Relaxed surfaces of ZnSc7N8 (Fm-3m)

Miller indices refer to the conventional cell with roughly a = 9.0 Å. A slab's termination, or an adsorbate's site, needn't be the most stable one. Unless it was free, the lattice is the bulk crystal's, which may come from another functional.

A (100) slab (24 N, 21 Sc and 3 Zn atoms, net moment 1.6 μB), relaxed in r2SCAN with the first 16 atoms held:
48
Lattice="6.3398 0 0 0 6.3398 0 0 0 26.1423" pbc="T T F"
Sc 0 0 11.933
Sc 3.17 0 11.933
N 1.56 1.56 11.933
N 4.78 1.56 11.933
Sc 0 3.17 11.933
Zn 3.17 3.17 11.933
N 1.56 4.78 11.933
N 4.78 4.78 11.933
N 0 0 14.139
N 3.17 0 14.174
Sc 1.585 1.585 14.174
Sc 4.755 1.585 14.174
N 0 3.17 14.174
N 3.17 3.17 14.209
Sc 1.585 4.755 14.174
Sc 4.755 4.755 14.174
Sc 3.17 0 7.454
N 1.608 1.608 7.472
N 4.731 1.608 7.472
Sc 0 3.17 7.454
Sc 3.17 3.17 7.473
N 1.608 4.731 7.472
N 4.731 4.731 7.472
Zn 0 0 7.621
N 3.17 3.17 9.601
N 0 0 9.748
N 3.17 0 9.657
Sc 1.588 1.588 9.69
Sc 4.752 1.588 9.69
N 0 3.17 9.657
Sc 1.588 4.752 9.69
Sc 4.752 4.752 9.69
Zn 0 0 16.415
Sc 3.17 0 16.406
N 1.607 1.607 16.432
N 4.733 1.607 16.432
Sc 0 3.17 16.406
Sc 3.17 3.17 16.403
N 1.607 4.733 16.432
N 4.733 4.733 16.432
N 3.17 0 18.587
Sc 1.576 1.576 18.581
Sc 4.764 1.576 18.581
N 0 3.17 18.587
N 3.17 3.17 18.633
Sc 1.576 4.764 18.581
Sc 4.764 4.764 18.581
N 0 0 18.708
